Relaxed crystal structures

Cu2SiO3 (Cmcm), relaxed in r2SCAN:
{"group": "Cmcm", "cell": {"a": 10.595, "b": 6.026, "c": 5.275}, "sites": [["Cu", "8d", 0.25, 0.25, 0], ["Si", "4c", 0, 0.1536, 0.25], ["O", "4a", 0, 0, 0], ["O", "8g", 0.1293, 0.2989, 0.25]]}

Cu2SiO3 (P212121), relaxed in r2SCAN:
{"group": "P2_12_12_1", "cell": {"a": 5.058, "b": 6.838, "c": 10.616}, "sites": [["Cu", "4a", 0.2778, 0.7576, -0.002], ["Cu", "4a", 0.0028, 0.6686, 0.2317], ["Si", "4a", 0.0754, 0.3681, 0.035], ["O", "4a", 0.3809, 0.2999, 0.0193], ["O", "4a", 0.0351, 0.5676, 0.9527], ["O", "4a", 0.0118, 0.4068, 0.1832]]}

Cu2SiO3 (I4/mmm), relaxed in r2SCAN:
{"group": "I4/mmm", "cell": {"a": 8.166, "c": 11.537}, "sites": [["Cu", "16n", 0, 0.2263, 0.3795], ["Si", "8h", 0.1941, 0.1941, 0], ["O", "8i", 0.2293, 0, 0], ["O", "16m", 0.2268, 0.2268, 0.3823]]}

Cu2SiO3 (C2), relaxed in r2SCAN:
{"group": "I2", "cell": {"a": 5.407, "b": 4.559, "c": 23.842, "beta": 89.65}, "sites": [["Cu", "4c", 0.749, 0.97, 0.0019], ["Cu", "4c", 0.2567, 0.9646, 0.8903], ["Cu", "4c", 0.5134, 0.4147, 0.9406], ["Cu", "4c", 0.9875, 0.5277, 0.9416], ["Si", "4c", 0.7633, 0.9819, 0.8436], ["Si", "4c", 0.4256, 0.8153, 0.7472], ["O", "2a", 0, 0.2543, 0], ["O", "2b", 0.5, 0.6832, 0], ["O", "4c", 0.9479, 0.7893, 0.8821], ["O", "4c", 0.5561, 0.1572, 0.8801], ["O", "4c", 0.3363, 0.1515, 0.7409], ["O", "4c", 0.6143, 0.7771, 0.799], ["O", "4c", 0.9392, 0.211, 0.8096]]}

Cu2SiO3 (P1), relaxed in r2SCAN:
{"group": "P1", "cell": {"a": 4.712, "b": 5.515, "c": 34.993, "alpha": 84.94, "beta": 86, "gamma": 90.54}, "sites": [["Cu", "1a", 0.73, 0.77, 0.48], ["Cu", "1a", 0.2264, 0.5247, 0.5116], ["Cu", "1a", 0.2102, 1.023, 0.5115], ["Cu", "1a", 0.6847, 0.7503, 0.5547], ["Cu", "1a", 0.6828, 0.2505, 0.5554], ["Cu", "1a", 0.1561, 0.9787, 0.5958], ["Cu", "1a", 0.1517, 0.4774, 0.5967], ["Cu", "1a", 0.6278, 0.7045, 0.6386], ["Cu", "1a", 0.6278, 0.2037, 0.6386], ["Cu", "1a", 0.1047, 0.9303, 0.6805], ["Cu", "1a", 0.105, 0.4305, 0.6807], ["Cu", "1a", 0.583, 0.6565, 0.7227], ["Cu", "1a", 0.5829, 0.1565, 0.7227], ["Cu", "1a", 0.0607, 0.8828, 0.7647], ["Cu", "1a", 0.0608, 0.3828, 0.7648], ["Cu", "1a", 0.5384, 0.6089, 0.8069], ["Cu", "1a", 0.5383, 0.1088, 0.8071], ["Cu", "1a", 0.0205, 0.8346, 0.8493], ["Cu", "1a", 0.0097, 0.335, 0.8496], ["Cu", "1a", 0.4949, 0.5614, 0.8897], ["Cu", "1a", 0.4952, 0.0633, 0.889], ["Cu", "1a", 0.9234, 0.2759, 0.9301], ["Cu", "1a", 0.0274, 0.8065, 0.9289], ["Cu", "1a", 0.4486, 0.5155, 0.9631], ["Si", "1a", 0.4566, -0.0093, -0.0066], ["Si", "1a", 0.7559, 0.645, 0.0533], ["Si", "1a", 0.2467, 0.2987, 0.0584], ["Si", "1a", 0.9188, 0.938, 0.1189], ["Si", "1a", 0.2065, 0.5826, 0.1769], ["Si", "1a", 0.6989, 0.2416, 0.1834], ["Si", "1a", 0.3589, 0.8844, 0.2424], ["Si", "1a", 0.6412, 0.5228, 0.3011], ["Si", "1a", 0.1299, 0.1848, 0.306], ["Si", "1a", 0.7841, 0.8371, 0.3671], ["Si", "1a", 0.0782, 0.4666, 0.4259], ["Si", "1a", 0.5707, 0.1431, 0.4274], ["O", "1a", 0.2463, 0.1101, 0.0255], ["O", "1a", 0.6732, 0.8047, 0.015], ["O", "1a", 0.0726, 0.5418, 0.0462], ["O", "1a", 0.5621, 0.4007, 0.0637], ["O", "1a", 0.7332, 0.8189, 0.0881], ["O", "1a", 0.1192, 0.1586, 0.0983], ["O", "1a", 0.7078, 0.0491, 0.151], ["O", "1a", 0.1133, 0.7266, 0.1378], ["O", "1a", 0.5242, 0.4817, 0.1697], ["O", "1a", 1.0129, 0.3414, 0.1897], ["O", "1a", 0.1854, 0.7677, 0.2102], ["O", "1a", 0.5633, 0.1056, 0.2231], ["O", "1a", 0.1385, 0.9929, 0.2737], ["O", "1a", 0.5477, 0.6745, 0.2627], ["O", "1a", 0.9586, 0.4261, 0.2923], ["O", "1a", 0.4452, 0.2811, 0.3127], ["O", "1a", 0.6261, 0.6934, 0.3363], ["O", "1a", 0.9852, 0.0524, 0.3453], ["O", "1a", 0.5424, 0.9534, 0.3949], ["O", "1a", 0.9827, 0.6568, 0.3919], ["O", "1a", 0.408, 0.3961, 0.4176], ["O", "1a", 0.9059, 0.2111, 0.4263], ["O", "1a", 0.0289, 0.568, 0.4678], ["O", "1a", 0.4693, 1.0183, 0.4697], ["O", "1a", 0.4224, 0.4971, 0.5556], ["O", "1a", 0.9445, 1.0059, 0.553], ["O", "1a", 0.8874, 0.4562, 0.6386], ["O", "1a", 0.3672, 0.9521, 0.6385], ["O", "1a", 0.323, 0.4047, 0.7227], ["O", "1a", 0.8429, 0.9085, 0.7226], ["O", "1a", 0.7987, 0.361, 0.8068], ["O", "1a", 0.2783, 0.857, 0.8067], ["O", "1a", 0.2253, 0.3093, 0.8919], ["O", "1a", 0.7603, 0.8126, 0.8917], ["O", "1a", 0.2845, 0.8217, 0.9669], ["O", "1a", 0.6304, 0.2167, 0.9691]]}

Cu2SiO3 (C2), relaxed in r2SCAN:
{"group": "C2", "cell": {"a": 58.49, "b": 4.669, "c": 5.454, "beta": 89.62}, "sites": [["Cu", "4c", 0, 0.937, 0.25], ["Cu", "4c", 0.0255, 0.4368, 0.4984], ["Cu", "4c", 0.0256, 0.4369, -0.0016], ["Cu", "4c", 0.0511, 0.9411, 0.7465], ["Cu", "4c", 0.0513, 0.9307, 0.247], ["Cu", "4c", 0.0757, 0.4367, 0.4947], ["Cu", "4c", 0.0751, 0.437, -0.0039], ["Cu", "4c", 0.1, 0.8857, 0.232], ["Cu", "4c", 0.0993, 0.9917, 0.7593], ["Cu", "4c", 0.1197, 0.4281, 0.4878], ["Si", "4c", 0.1382, 0.4534, 0.9787], ["Si", "4c", 0.1741, 0.7883, 0.6656], ["Si", "4c", 0.1773, 0.2855, 0.3209], ["Si", "4c", 0.2131, 0.9794, 0.9938], ["Si", "4c", 0.2481, 0.2989, 0.6697], ["O", "4c", 0.0254, 0.7022, 0.2486], ["O", "4c", 0.0254, 0.1715, 0.7483], ["O", "4c", 0.0769, 0.1638, 0.2453], ["O", "4c", 0.0767, 0.708, 0.7451], ["O", "4c", 0.1224, 0.263, 0.7984], ["O", "4c", 0.1236, 0.6182, 0.1909], ["O", "4c", 0.1573, 0.2599, 0.1178], ["O", "4c", 0.1511, 0.6822, 0.8003], ["O", "4c", 0.1704, 0.11, 0.5666], ["O", "4c", 0.1803, 0.6092, 0.4191], ["O", "4c", 0.1947, 0.7742, 0.8607], ["O", "4c", 0.2009, 0.1757, 0.2011], ["O", "4c", 0.2322, 0.7839, 0.125], ["O", "4c", 0.2246, 0.1831, 0.788], ["O", "4c", 0.2444, 0.6212, 0.5725]]}

Cu2SiO3 (P21), relaxed in r2SCAN:
{"group": "P2_1", "cell": {"a": 6.616, "b": 5.271, "c": 24.395, "beta": 96.83}, "sites": [["Cu", "2a", 0.4382, -0.0098, 0.3268], ["Cu", "2a", 0.433, 0.5089, 0.3254], ["Cu", "2a", 0.8536, 0.007, 0.3259], ["Cu", "2a", 0.8486, 0.4871, 0.3275], ["Cu", "2a", 0.1773, 0.2507, 0.4096], ["Cu", "2a", 0.68, 0.2511, 0.4127], ["Cu", "2a", 0.1782, 0.7506, 0.4126], ["Cu", "2a", 0.6771, 0.7512, 0.411], ["Cu", "2a", 0, 0, 0.5], ["Cu", "2a", 0.4999, 0.0011, 0.5], ["Si", "2a", 0.8665, 0.2743, 0], ["Si", "2a", 0.4209, 0.7194, 0.1139], ["Si", "2a", 0.6785, 0.2177, 0.114], ["Si", "2a", 0.9672, 0.2829, 0.2242], ["Si", "2a", 0.2283, 0.7818, 0.224], ["O", "2a", 0.0344, 0.0542, 0.9978], ["O", "2a", 0.2975, 0.7561, 0.0538], ["O", "2a", 0.7531, 0.2359, 0.054], ["O", "2a", 0.5965, 0.9334, 0.1224], ["O", "2a", 0.5083, 0.4333, 0.1191], ["O", "2a", 0.2729, 0.7573, 0.1608], ["O", "2a", 0.8649, 0.268, 0.1611], ["O", "2a", 0.1388, 0.063, 0.2328], ["O", "2a", 0.0655, 0.563, 0.2344], ["O", "2a", 0.4277, 0.7506, 0.2692], ["O", "2a", 0.8091, 0.2478, 0.2696], ["O", "2a", 0.4136, 0.2522, 0.3754], ["O", "2a", 0.9143, 0.7501, 0.3759], ["O", "2a", 0.9486, 0.25, 0.4477], ["O", "2a", 0.4447, 0.7512, 0.448]]}

Cu2SiO3 (P21), relaxed in r2SCAN:
{"group": "P2_1", "cell": {"a": 4.589, "b": 8.362, "c": 16.346, "beta": 90.06}, "sites": [["Cu", "2a", 0.2359, -0.0002, 0.3277], ["Cu", "2a", 0.2397, 0.2501, 0.6741], ["Cu", "2a", 0.2363, 0.508, 0.3184], ["Cu", "2a", 0.2375, 0.5, 0.5587], ["Cu", "2a", 0.2436, 0.7427, 0.6837], ["Cu", "2a", 0.24, 0.7499, 0.4413], ["Cu", "2a", 0.2579, -0.0008, 0.5658], ["Cu", "2a", 0.2573, 0.25, 0.4347], ["Si", "2a", 0.0842, 0.1021, 0.1589], ["Si", "2a", 0.0987, 0.1062, 0.8397], ["Si", "2a", 0.4035, 0.4194, 0.0961], ["Si", "2a", 0.4146, 0.4199, 0.9083], ["O", "2a", -0.003, 0.6361, 0.2542], ["O", "2a", 0.0022, 0.6123, 0.7454], ["O", "2a", 0.0201, 0.1251, 0.5005], ["O", "2a", 0.1794, 0.5678, 0.1031], ["O", "2a", 0.1965, 0.571, 0.8988], ["O", "2a", 0.2452, 0.2602, 0.1269], ["O", "2a", 0.2593, 0.26, 0.877], ["O", "2a", 0.3033, 0.9508, 0.1484], ["O", "2a", 0.3204, 0.9541, 0.8448], ["O", "2a", 0.4882, 0.9035, 0.9973], ["O", "2a", 0.4987, 0.3748, 0.6164], ["O", "2a", 0.5016, 0.8748, 0.6299]]}

Cu2SiO3 (P1), relaxed in r2SCAN:
{"group": "P1", "cell": {"a": 4.645, "b": 8.304, "c": 24.425, "alpha": 91.11, "beta": 87.09, "gamma": 90.25}, "sites": [["Si", "1a", 0.099, 0.106, 0.8931], ["Si", "1a", 0.8592, 0.575, 0.8922], ["Si", "1a", 0.3559, 0.4024, 0.9425], ["Si", "1a", 0.5601, 0.9081, 0.9296], ["Si", "1a", 0.0225, 0.1276, 0.1008], ["Si", "1a", 0.8367, 0.6355, 0.1054], ["Si", "1a", 0.3535, 0.4494, 0.0641], ["Si", "1a", 0.5358, 0.9429, 0.0566], ["Si", "1a", -0.011, 0.1447, 0.2276], ["Si", "1a", 0.8039, 0.6499, 0.2311], ["Si", "1a", 0.289, 0.4644, 0.2723], ["Si", "1a", 0.4788, 0.9696, 0.2747], ["O", "1a", 0.1114, 0.5346, 0.9327], ["O", "1a", 0.7877, 0.0504, 0.9183], ["O", "1a", 0.2338, 0.2225, 0.9404], ["O", "1a", 0.6924, 0.7332, 0.9145], ["O", "1a", 0.2941, 0.941, 0.8908], ["O", "1a", 0.6207, 0.423, 0.8953], ["O", "1a", -0.0292, 0.5821, 0.8294], ["O", "1a", 0.08, 0.2006, 0.8376], ["O", "1a", 0.457, 0.9121, 0.9938], ["O", "1a", 0.4845, 0.4375, 0.0015], ["O", "1a", 0.1282, 0.5972, 0.0691], ["O", "1a", 0.7541, 0.095, 0.0624], ["O", "1a", 0.1868, 0.2888, 0.0822], ["O", "1a", 0.6863, 0.788, 0.0804], ["O", "1a", 0.245, 0.9787, 0.0937], ["O", "1a", 0.6173, 0.4833, 0.1033], ["O", "1a", 0.9068, 0.1429, 0.1643], ["O", "1a", -0.0849, 0.668, 0.1681], ["O", "1a", 0.0762, 0.6183, 0.268], ["O", "1a", 0.7004, 0.1211, 0.2668], ["O", "1a", 0.1396, 0.3107, 0.2446], ["O", "1a", 0.6445, 0.8098, 0.2534], ["O", "1a", 0.2078, 0.9981, 0.2372], ["O", "1a", 0.5849, 0.4987, 0.2369], ["O", "1a", 0.3755, 0.9517, 0.3385], ["O", "1a", 0.3404, 0.4451, 0.3368], ["O", "1a", -0.1666, 0.2024, 0.4157], ["O", "1a", -0.1635, 0.7029, 0.4219], ["O", "1a", 0.3056, 0.4537, 0.5008], ["O", "1a", 0.3211, 0.9604, 0.502], ["O", "1a", -0.2246, 0.2031, 0.5819], ["O", "1a", -0.1819, 0.7257, 0.5829], ["O", "1a", 0.3021, 0.452, 0.6549], ["O", "1a", 0.2725, 0.9728, 0.6736], ["O", "1a", -0.1729, 0.2815, 0.7448], ["O", "1a", -0.1668, 0.7427, 0.7348], ["Cu", "1a", 0.1132, 0.0744, 0.381], ["Cu", "1a", 0.0999, 0.5691, 0.3849], ["Cu", "1a", 0.5807, 0.3261, 0.3787], ["Cu", "1a", 0.5934, 0.832, 0.3849], ["Cu", "1a", 0.0677, 0.3283, 0.4585], ["Cu", "1a", 0.0833, 0.831, 0.4611], ["Cu", "1a", 0.5763, 0.0827, 0.4591], ["Cu", "1a", 0.5679, 0.5783, 0.4605], ["Cu", "1a", 0.0486, 0.0813, 0.5422], ["Cu", "1a", 0.0628, 0.5903, 0.5418], ["Cu", "1a", 0.5433, 0.3279, 0.5406], ["Cu", "1a", 0.5643, 0.8419, 0.5432], ["Cu", "1a", 0.0364, 0.329, 0.6187], ["Cu", "1a", 0.0473, 0.8531, 0.6267], ["Cu", "1a", 0.5279, 0.087, 0.6284], ["Cu", "1a", 0.5632, 0.5861, 0.6184], ["Cu", "1a", 0.0295, 0.1209, 0.7092], ["Cu", "1a", 0.0477, 0.5935, 0.6919], ["Cu", "1a", 0.5395, 0.3539, 0.7038], ["Cu", "1a", 0.5309, 0.8471, 0.7085], ["Cu", "1a", 0.2027, 0.3904, 0.7861], ["Cu", "1a", 0.1884, 0.7242, 0.778], ["Cu", "1a", 0.6154, 0.5731, 0.7709], ["Cu", "1a", 0.6718, 0.3041, 0.8177]]}

Cu2SiO3 (C2), relaxed in r2SCAN:
{"group": "C2", "cell": {"a": 49.056, "b": 4.605, "c": 8.386, "beta": 95.5}, "sites": [["Cu", "4c", 0.0204, 0, 0.1341], ["Cu", "4c", 0.0205, 0.4935, 0.8889], ["Cu", "4c", 0.0201, 0.5008, 0.3833], ["Cu", "4c", 0.0202, 0.9945, 0.6392], ["Cu", "4c", 0.0604, 0.0058, 0.4066], ["Cu", "4c", 0.0604, 0.4911, 0.6615], ["Cu", "4c", 0.0622, 0.5016, 0.1573], ["Cu", "4c", 0.0623, 0.9932, 0.9135], ["Cu", "4c", 0.0981, 0.4858, 0.4288], ["Cu", "4c", 0.0987, 0.0061, 0.682], ["Cu", "4c", 0.1011, 0.4826, 0.9259], ["Cu", "4c", 0.1018, 0.0067, 0.1877], ["Si", "4c", 0.154, 0.1465, 0.856], ["Si", "4c", 0.1545, 0.3346, 0.3579], ["Si", "4c", 0.1759, 0.648, 0.0529], ["Si", "4c", 0.1765, 0.8355, 0.5535], ["Si", "4c", 0.239, 0.6557, 0.085], ["Si", "4c", 0.2394, 0.8438, 0.5864], ["O", "2a", 0, 0.7465, 0], ["O", "2b", 0, 0.748, 0.5], ["O", "4c", 0.0408, 0.2379, 0.7784], ["O", "4c", 0.0406, 0.2566, 0.2672], ["O", "4c", 0.0796, 0.7487, 0.5451], ["O", "4c", 0.0838, 0.7467, 0.0473], ["O", "4c", 0.1225, 0.2402, 0.8117], ["O", "4c", 0.1224, 0.2513, 0.3274], ["O", "4c", 0.1564, 0.9248, 0.0082], ["O", "4c", 0.1577, 0.5536, 0.5106], ["O", "4c", 0.1658, 0.4926, 0.2072], ["O", "4c", 0.1659, 0.9882, 0.7071], ["O", "4c", 0.1735, 0.0537, 0.4016], ["O", "4c", 0.1731, 0.4245, 0.9037], ["O", "4c", 0.2074, 0.7523, 0.0843], ["O", "4c", 0.2081, 0.7398, 0.5888], ["O", "4c", 0.2414, 0.0665, 0.4387], ["O", "4c", 0.2421, 0.4367, 0.9369], ["O", "4c", 0.2496, 0.4998, 0.2497]]}
